Relaxed point defects in Se2In3As (P3m1)

Each is one defect in a periodic cell, named by the atoms that it adds and removes. Nearby atoms may have rearranged, and its site needn't be the most stable one. Unless it was free, the lattice is the bulk crystal's, which may come from another functional.

As in place of one Se atom (As21In60Se39, charge -1), relaxed in r2SCAN+rVV10:
120
Lattice="-10.3445 -3.5834 -11.7762 10.3445 -3.5834 -11.7762 -2.0689 -10.7503 11.7762" pbc="T T T"
In 0.002 -9.52 -18.823
In -2.03 -5.999 -18.82
In 2.039 -5.997 -18.822
In 0.007 -9.553 -16.031
In -2.053 -5.985 -16.028
In 2.069 -5.984 -16.031
Se 0.005 -11.937 -14.788
Se -2.056 -8.366 -14.782
Se 2.068 -8.363 -14.782
Se -4.118 -4.79 -14.784
Se 0.008 -4.792 -14.782
Se 4.134 -4.791 -14.785
Se -4.148 -14.308 -11.762
Se -0.002 -14.31 -11.764
Se -6.21 -10.744 -11.764
Se -2.074 -10.746 -11.762
Se 2.06 -10.738 -11.766
Se -8.268 -7.174 -11.767
Se -4.145 -7.16 -11.766
Se -0.009 -7.162 -11.767
Se 4.13 -7.159 -11.768
Se -6.198 -3.582 -11.768
Se 6.18 -3.583 -11.765
In -2.075 -15.681 -10.703
In -8.423 -4.692 -10.712
In 8.404 -4.692 -10.707
In -0.007 -11.952 -10.607
In -4.146 -11.95 -10.607
In -2.082 -8.357 -10.612
In 2.065 -8.351 -10.613
In 6.207 -8.35 -10.613
In -6.225 -8.349 -10.611
In -4.157 -4.764 -10.613
In -0.007 -4.771 -10.611
In 4.139 -4.765 -10.611
As -2.066 -15.515 -8.106
As 2.057 -15.537 -8.053
As -8.263 -4.787 -8.115
As 8.261 -4.791 -8.111
As 4.133 -11.95 -8.04
As -4.131 -11.942 -8.033
As -0.001 -11.943 -8.032
As -6.201 -8.362 -8.037
As -2.065 -8.361 -8.037
As 2.067 -8.362 -8.037
As 6.2 -8.366 -8.04
As -4.136 -4.787 -8.04
As 0.001 -4.781 -8.037
As 4.136 -4.787 -8.037
In -2.067 -13.164 -7.01
In 2.066 -13.154 -7.005
In -6.199 -13.149 -7.008
In -8.278 -9.552 -7.011
In -4.135 -9.555 -6.997
In 0.001 -9.558 -6.993
In 4.136 -9.561 -7
In -6.228 -5.964 -7.017
In -2.069 -5.974 -6.996
In 2.07 -5.975 -6.995
In 6.226 -5.967 -7.013
In -4.149 -2.393 -7.015
In 0.003 -2.389 -7.003
In 4.158 -2.394 -7.011
In -2.063 -13.153 -4.223
In -6.2 -13.147 -4.219
In 2.075 -13.149 -4.217
In 6.213 -13.144 -4.215
In -8.273 -9.561 -4.222
In -4.132 -9.559 -4.209
In 0.006 -9.559 -4.204
In 4.144 -9.561 -4.212
In 8.283 -9.55 -4.23
In -6.212 -5.975 -4.231
In -2.066 -5.974 -4.208
In 2.076 -5.976 -4.207
In 6.219 -5.975 -4.227
In -4.142 -2.398 -4.23
In 0.005 -2.39 -4.214
In 4.158 -2.399 -4.226
Se -4.13 -11.95 -2.995
Se 0.006 -11.952 -2.995
Se 4.143 -11.951 -2.995
Se -8.268 -11.949 -2.998
Se 8.282 -11.933 -3.009
Se -6.205 -8.363 -2.998
Se -2.064 -8.363 -2.985
Se 2.077 -8.365 -2.986
Se 6.215 -8.363 -3
Se -4.142 -4.782 -3.001
Se 0.005 -4.779 -2.992
Se 4.15 -4.783 -2.997
Se -2.078 -1.206 -3.007
Se 2.09 -1.204 -3.009
Se -4.14 -14.33 0.008
Se -0.012 -14.328 0.01
Se -6.208 -10.741 0.004
Se -2.075 -10.746 0.008
Se 2.059 -10.744 0.01
Se -4.148 -7.166 0.009
Se -0.007 -7.166 0.009
Se -2.094 -3.591 0.009
In -8.293 -11.945 1.145
In -0.008 -4.753 1.144
In -4.147 -11.938 1.161
In -0.003 -11.937 1.166
In 4.146 -11.945 1.15
In -6.217 -8.356 1.161
In -2.075 -8.353 1.164
In 2.064 -8.354 1.16
As 4.156 -11.952 3.728
As -4.139 -11.949 3.736
As 0.008 -11.95 3.74
As -2.067 -8.361 3.738
As 2.075 -8.362 3.735
As 0.004 -4.767 3.722
In -4.137 -9.558 4.772
In 0.007 -9.557 4.772
In -2.059 -5.962 4.761
In 0.008 -9.558 7.561
As -2.08 -10.743 11.498
